Relaxed structures: Fm-3m TiC(100) on Pm-3m HfRu(100)

9 cells of TiC(100) on 8 of HfRu(100), with [01-1] along [011]; the film is strained by −0.8% and −0.8% in the plane and +0.6% along its normal. The learned potential PET-MAD placed the film on the substrate, for up to three pairs of terminations. DFT then relaxed up to 6 Å on each side of the interface, with the rest of the substrate held and the rest of the film rigid, and the same atoms of each slab alone.

The interface (54 C, 32 Hf, 32 Ru and 54 Ti atoms), relaxed in r2SCAN+rVV10:
172
Lattice="6.4389 6.4389 0 -6.4389 6.4389 0 0 0 38.4" pbc="T T F"
Ru -1.61 4.825 7.069
Ru 1.609 4.825 7.069
Ru -4.83 8.044 7.069
Ru -1.61 8.044 7.069
Ru 1.609 8.044 7.069
Ru 4.829 8.044 7.069
Ru -1.61 11.264 7.069
Ru 1.609 11.264 7.069
Hf 0.001 3.216 8.37
Hf -3.219 6.435 8.37
Hf 0.001 6.435 8.37
Hf 3.22 6.435 8.37
Hf -3.219 9.654 8.37
Hf 0.001 9.654 8.37
Hf 3.22 9.654 8.37
Hf 0.001 12.874 8.37
Ru -1.609 1.608 10.086
Ru -4.828 4.827 10.086
Ru -1.609 4.827 10.086
Ru 1.611 4.827 10.086
Ru -4.828 8.046 10.086
Ru -1.609 8.046 10.086
Ru 1.611 8.046 10.086
Ru -1.609 11.266 10.086
Hf 0 0 11.624
Hf -3.219 3.219 11.624
Hf 0 3.219 11.624
Hf 3.219 3.219 11.624
Hf -3.219 6.439 11.624
Hf 0 6.439 11.624
Hf 3.219 6.439 11.624
Hf 0 9.658 11.624
Ru 1.61 1.612 13.281
Ru -1.606 4.828 13.281
Ru 1.609 4.828 13.291
Ru 4.825 4.828 13.281
Ru -1.61 8.047 13.275
Ru 1.609 8.043 13.28
Ru 4.829 8.047 13.275
Ru 1.61 11.267 13.282
Hf -0.004 3.214 14.881
Hf -3.208 6.448 14.859
Hf -0.003 6.439 14.881
Hf 3.221 6.439 14.882
Hf 6.426 6.448 14.859
Hf -0.012 9.644 14.859
Hf 3.231 9.644 14.859
Hf -3.217 9.653 14.881
Ru -1.614 4.825 16.499
Ru 1.609 4.825 16.51
Ru -4.83 8.041 16.499
Ru -1.61 8.045 16.503
Ru 1.609 8.048 16.499
Ru 4.827 8.045 16.503
Ru -1.607 11.264 16.499
Ru 1.609 11.265 16.458
Hf -0.027 3.188 18.131
Hf -3.318 6.339 18.114
Hf -0.028 6.458 18.133
Hf 3.244 6.458 18.133
Hf -3.196 9.627 18.131
Hf 0.093 9.749 18.111
Hf 3.124 9.75 18.112
Hf 0.095 12.778 18.113
C 1.608 4.824 18.972
C -2.726 4.816 20.204
C -4.832 6.921 20.203
C 1.606 9.148 20.207
C -0.5 11.255 20.205
C -0.514 2.694 20.358
C -0.516 6.937 20.361
C 3.729 6.937 20.361
C -2.712 9.133 20.359
Ti 1.607 2.562 20.512
Ti -0.646 4.816 20.513
Ti 3.858 4.816 20.513
Ti 1.607 7.066 20.514
Ti 1.606 11.253 20.536
Ti -2.662 6.986 20.649
Ti 5.874 6.986 20.648
Ti -0.565 9.082 20.646
Ti 3.778 9.083 20.646
C 1.606 2.672 22.616
C -0.536 4.815 22.616
C 3.749 4.815 22.616
C -2.686 6.961 22.635
C 1.606 6.957 22.616
C 5.899 6.961 22.635
C -0.54 9.107 22.634
C 3.753 9.107 22.634
C 1.606 11.254 22.622
Ti -0.516 2.692 22.677
Ti -2.69 4.814 22.704
Ti -0.516 6.937 22.677
Ti 3.729 6.938 22.677
Ti -4.833 6.957 22.705
Ti -2.71 9.131 22.677
Ti 1.606 9.111 22.703
Ti -0.536 11.253 22.704
Ti 1.606 4.814 22.752
C -0.542 2.666 24.808
Ti 1.606 2.659 24.827
C -2.687 4.814 24.8
Ti -0.55 4.814 24.827
C 1.606 4.814 24.786
Ti 3.762 4.814 24.827
C -4.833 6.96 24.8
Ti -2.682 6.965 24.839
C -0.542 6.962 24.808
Ti 1.606 6.97 24.827
C 3.754 6.962 24.808
Ti 5.894 6.965 24.838
C -2.685 9.105 24.808
Ti -0.545 9.102 24.838
C 1.606 9.107 24.8
Ti 3.757 9.102 24.838
C -0.54 11.253 24.8
Ti 1.606 11.253 24.828
Ti -0.54 2.669 26.979
C 1.607 2.667 26.987
Ti -2.687 4.815 26.979
C -0.54 4.814 26.987
Ti 1.606 4.815 26.979
C 3.753 4.814 26.987
Ti -4.833 6.961 26.979
C -2.686 6.96 26.987
Ti -0.54 6.961 26.979
C 1.607 6.96 26.987
Ti 3.752 6.961 26.979
C 5.899 6.96 26.987
Ti -2.687 9.108 26.979
C -0.54 9.106 26.987
Ti 1.606 9.108 26.979
C 3.753 9.106 26.987
Ti -0.54 11.254 26.979
C 1.606 11.252 26.987
C -0.541 2.667 29.148
Ti 1.605 2.668 29.131
C -2.687 4.814 29.148
Ti -0.541 4.815 29.131
C 1.605 4.814 29.148
Ti 3.752 4.815 29.131
C -4.834 6.96 29.148
Ti -2.687 6.961 29.131
C -0.541 6.96 29.148
Ti 1.605 6.961 29.131
C 3.752 6.96 29.148
Ti 5.898 6.961 29.131
C -2.687 9.106 29.148
Ti -0.541 9.107 29.131
C 1.605 9.106 29.148
Ti 3.752 9.107 29.131
C -0.541 11.253 29.148
Ti 1.605 11.254 29.131
Ti -0.54 2.667 31.228
Ti -2.686 4.814 31.228
Ti 1.606 4.814 31.228
Ti -4.833 6.96 31.228
Ti -0.54 6.96 31.228
Ti 3.753 6.96 31.228
Ti -2.686 9.106 31.228
Ti 1.606 9.106 31.228
Ti -0.54 11.252 31.228
C 1.606 2.668 31.331
C -0.54 4.814 31.331
C 3.752 4.814 31.331
C -2.686 6.961 31.331
C 1.606 6.961 31.331
C 5.899 6.961 31.331
C -0.54 9.107 31.331
C 3.752 9.107 31.331
C 1.606 11.253 31.331

The strained slab of Fm-3m TiC(100) alone (54 C and 54 Ti atoms), relaxed in r2SCAN+rVV10:
108
Lattice="6.4389 6.4389 0 -6.4389 6.4389 0 0 0 24" pbc="T T F"
C -0.54 2.659 6.562
C -2.686 4.805 6.562
C 1.606 4.805 6.562
C -4.833 6.952 6.562
C -0.54 6.951 6.562
C 3.753 6.952 6.562
C -2.686 9.098 6.562
C 1.606 9.098 6.562
C -0.54 11.244 6.562
Ti 1.607 2.659 6.653
Ti -0.54 4.805 6.653
Ti 3.753 4.805 6.653
Ti -2.686 6.951 6.653
Ti 1.607 6.951 6.653
Ti 5.899 6.951 6.653
Ti -0.54 9.098 6.653
Ti 3.753 9.098 6.653
Ti 1.607 11.244 6.653
C 1.607 2.659 8.742
C -0.54 4.805 8.742
C 3.753 4.805 8.742
C -2.686 6.951 8.742
C 1.606 6.951 8.742
C 5.899 6.951 8.742
C -0.54 9.098 8.742
C 3.753 9.098 8.742
C 1.607 11.244 8.742
Ti -0.54 2.659 8.762
Ti -2.686 4.805 8.762
Ti 1.607 4.805 8.762
Ti -4.832 6.951 8.762
Ti -0.54 6.951 8.762
Ti 3.753 6.951 8.762
Ti -2.686 9.098 8.762
Ti 1.607 9.098 8.762
Ti -0.54 11.244 8.762
C -0.54 2.659 10.909
Ti 1.606 2.659 10.92
C -2.686 4.805 10.909
Ti -0.54 4.805 10.921
C 1.607 4.805 10.909
Ti 3.753 4.805 10.921
C -4.832 6.951 10.909
Ti -2.686 6.951 10.92
C -0.54 6.951 10.909
Ti 1.607 6.951 10.921
C 3.753 6.951 10.909
Ti 5.899 6.951 10.921
C -2.686 9.098 10.909
Ti -0.54 9.098 10.92
C 1.607 9.098 10.909
Ti 3.753 9.098 10.921
C -0.54 11.244 10.909
Ti 1.607 11.244 10.921
Ti -0.54 2.659 13.082
C 1.607 2.658 13.09
Ti -2.686 4.806 13.082
C -0.539 4.804 13.09
Ti 1.606 4.806 13.082
C 3.753 4.804 13.09
Ti -4.832 6.952 13.082
C -2.686 6.95 13.09
Ti -0.54 6.952 13.082
C 1.607 6.95 13.09
Ti 3.753 6.952 13.082
C 5.9 6.95 13.09
Ti -2.686 9.098 13.082
C -0.539 9.097 13.09
Ti 1.606 9.098 13.082
C 3.753 9.097 13.09
Ti -0.54 11.244 13.082
C 1.607 11.243 13.09
Ti 1.606 2.659 15.234
Ti -0.54 4.805 15.234
Ti 3.752 4.805 15.234
Ti -2.687 6.952 15.234
Ti 1.606 6.951 15.234
Ti 5.899 6.951 15.234
Ti -0.54 9.098 15.234
Ti 3.752 9.098 15.234
Ti 1.606 11.244 15.234
C -0.541 2.658 15.251
C -2.687 4.804 15.251
C 1.606 4.804 15.251
C -4.833 6.95 15.251
C -0.541 6.95 15.251
C 3.752 6.95 15.251
C -2.687 9.097 15.251
C 1.606 9.097 15.251
C -0.541 11.243 15.251
Ti -0.539 2.658 17.331
Ti -2.686 4.804 17.331
Ti 1.607 4.804 17.331
Ti -4.832 6.95 17.331
Ti -0.539 6.95 17.331
Ti 3.753 6.95 17.331
Ti -2.686 9.097 17.331
Ti 1.607 9.097 17.331
Ti -0.54 11.243 17.331
C 1.607 2.659 17.434
C -0.54 4.805 17.434
C 3.753 4.805 17.434
C -2.686 6.951 17.434
C 1.607 6.951 17.434
C 5.899 6.951 17.434
C -0.54 9.097 17.434
C 3.753 9.097 17.434
C 1.607 11.244 17.434

The interface (54 C, 32 Hf, 32 Ru and 54 Ti atoms), relaxed in r2SCAN+rVV10:
172
Lattice="6.4389 6.4389 0 -6.4389 6.4389 0 0 0 38.4" pbc="T T F"
Hf 0.003 0.003 7.18
Hf -3.217 3.223 7.18
Hf 0.003 3.223 7.18
Hf 3.222 3.223 7.18
Hf -3.217 6.442 7.18
Hf 0.003 6.442 7.18
Hf 3.222 6.442 7.18
Hf 0.003 9.662 7.18
Ru -1.609 4.827 8.719
Ru 1.61 4.827 8.719
Ru -4.829 8.047 8.719
Ru -1.609 8.047 8.719
Ru 1.61 8.047 8.719
Ru 4.829 8.047 8.719
Ru -1.609 11.266 8.719
Ru 1.61 11.266 8.719
Hf -3.217 3.219 10.407
Hf 0.003 3.219 10.407
Hf -6.436 6.439 10.407
Hf -3.217 6.439 10.407
Hf 0.002 6.439 10.407
Hf 3.222 6.439 10.407
Hf -3.217 9.658 10.407
Hf 0.002 9.658 10.407
Ru -1.61 1.61 12.009
Ru 1.61 1.61 12.009
Ru -4.829 4.829 12.009
Ru -1.61 4.829 12.009
Ru 1.61 4.829 12.009
Ru 4.829 4.829 12.009
Ru -1.61 8.049 12.009
Ru 1.61 8.049 12.009
Hf -0.001 0.001 13.643
Hf -0.013 3.22 13.649
Hf 3.219 3.22 13.579
Hf -3.22 6.427 13.649
Hf -0.001 6.44 13.643
Hf 0.012 9.659 13.649
Hf -3.22 3.22 13.697
Hf 3.219 6.452 13.65
Ru -1.62 1.62 15.229
Ru 1.596 1.599 15.18
Ru -4.821 4.821 15.229
Ru -1.62 4.821 15.229
Ru 1.596 4.843 15.181
Ru 4.84 4.843 15.181
Ru -1.598 8.038 15.18
Ru 1.618 8.059 15.229
Hf 3.218 3.223 16.673
Hf -0.001 0.002 16.895
Hf -0.03 3.221 16.907
Hf -3.221 6.413 16.903
Hf -0.002 6.441 16.895
Hf 3.218 6.469 16.909
Hf 0.026 9.66 16.906
Hf -3.221 3.221 17.12
Ru 1.769 4.666 18.285
Ru 4.666 4.666 18.285
Ru -4.664 8.212 18.283
Ru -1.778 8.212 18.282
Ru -1.502 1.504 18.356
Ru -4.938 4.94 18.357
Ru -1.505 4.941 18.356
Ru 1.498 7.944 18.356
C -3.223 7.541 20.146
C 1.088 3.23 20.15
C 3.215 5.358 20.153
C -1.095 9.669 20.151
Ti 3.216 3.229 20.32
C -1.087 1.093 20.401
C -3.224 3.23 20.353
C -5.36 5.366 20.4
C -1.087 5.366 20.4
C 1.079 7.532 20.401
Ti 1.03 1.045 20.486
Ti -1.07 3.23 20.461
Ti -3.223 5.383 20.46
Ti 1.031 5.415 20.485
Ti 5.399 5.415 20.485
Ti -1.038 7.484 20.486
Ti 3.216 7.516 20.461
Ti 1.062 9.668 20.46
C 3.215 3.23 22.51
Ti -1.088 1.094 22.573
C 1.077 1.092 22.554
Ti -3.224 3.23 22.583
C -1.069 3.23 22.551
Ti 1.087 3.23 22.574
Ti -5.359 5.366 22.573
C -3.224 5.385 22.55
Ti -1.088 5.366 22.573
C 1.077 5.369 22.554
Ti 3.215 5.358 22.574
C 5.354 5.369 22.554
Ti -3.224 7.541 22.575
C -1.086 7.531 22.554
Ti 1.08 7.533 22.573
C 3.215 7.515 22.551
Ti -1.095 9.669 22.574
C 1.061 9.669 22.551
C -1.076 1.083 24.721
Ti 1.068 1.083 24.727
C -3.224 3.231 24.703
Ti -1.075 3.23 24.726
C 1.071 3.23 24.701
Ti 3.215 3.23 24.721
C -5.371 5.378 24.721
Ti -3.224 5.379 24.726
C -1.076 5.378 24.721
Ti 1.068 5.378 24.727
C 3.215 5.374 24.701
Ti 5.362 5.378 24.727
C -3.224 7.525 24.701
Ti -1.076 7.522 24.727
C 1.068 7.522 24.721
Ti 3.215 7.521 24.726
C -1.08 9.669 24.701
Ti 1.067 9.669 24.726
Ti -1.078 1.085 26.884
C 1.069 1.083 26.892
Ti -3.224 3.231 26.884
C -1.077 3.23 26.892
Ti 1.069 3.231 26.884
C 3.215 3.23 26.892
Ti -5.37 5.377 26.884
C -3.223 5.376 26.892
Ti -1.078 5.377 26.884
C 1.069 5.376 26.892
Ti 3.215 5.377 26.884
C 5.362 5.376 26.892
Ti -3.224 7.524 26.884
C -1.077 7.522 26.892
Ti 1.069 7.524 26.884
C 3.215 7.522 26.892
Ti -1.078 9.67 26.884
C 1.069 9.668 26.892
Ti 1.068 1.084 29.035
Ti -1.078 3.231 29.035
Ti 3.214 3.231 29.035
Ti -3.224 5.377 29.035
Ti 1.068 5.377 29.035
Ti 5.361 5.377 29.035
Ti -1.078 7.523 29.035
Ti 3.215 7.523 29.035
Ti 1.068 9.669 29.035
C -1.078 1.083 29.053
C -3.225 3.23 29.053
C 1.068 3.23 29.053
C -5.371 5.376 29.053
C -1.078 5.376 29.053
C 3.214 5.376 29.053
C -3.225 7.522 29.053
C 1.068 7.522 29.053
C -1.078 9.668 29.053
Ti -1.077 1.083 31.132
Ti -3.224 3.229 31.132
Ti 1.069 3.229 31.132
Ti -5.37 5.376 31.132
Ti -1.077 5.376 31.132
Ti 3.215 5.376 31.132
Ti -3.224 7.522 31.132
Ti 1.069 7.522 31.132
Ti -1.077 9.668 31.132
C 1.069 1.084 31.236
C -1.077 3.23 31.236
C 3.215 3.23 31.236
C -3.224 5.377 31.236
C 1.069 5.377 31.236
C 5.361 5.377 31.236
C -1.077 7.523 31.236
C 3.215 7.523 31.236
C 1.069 9.669 31.236
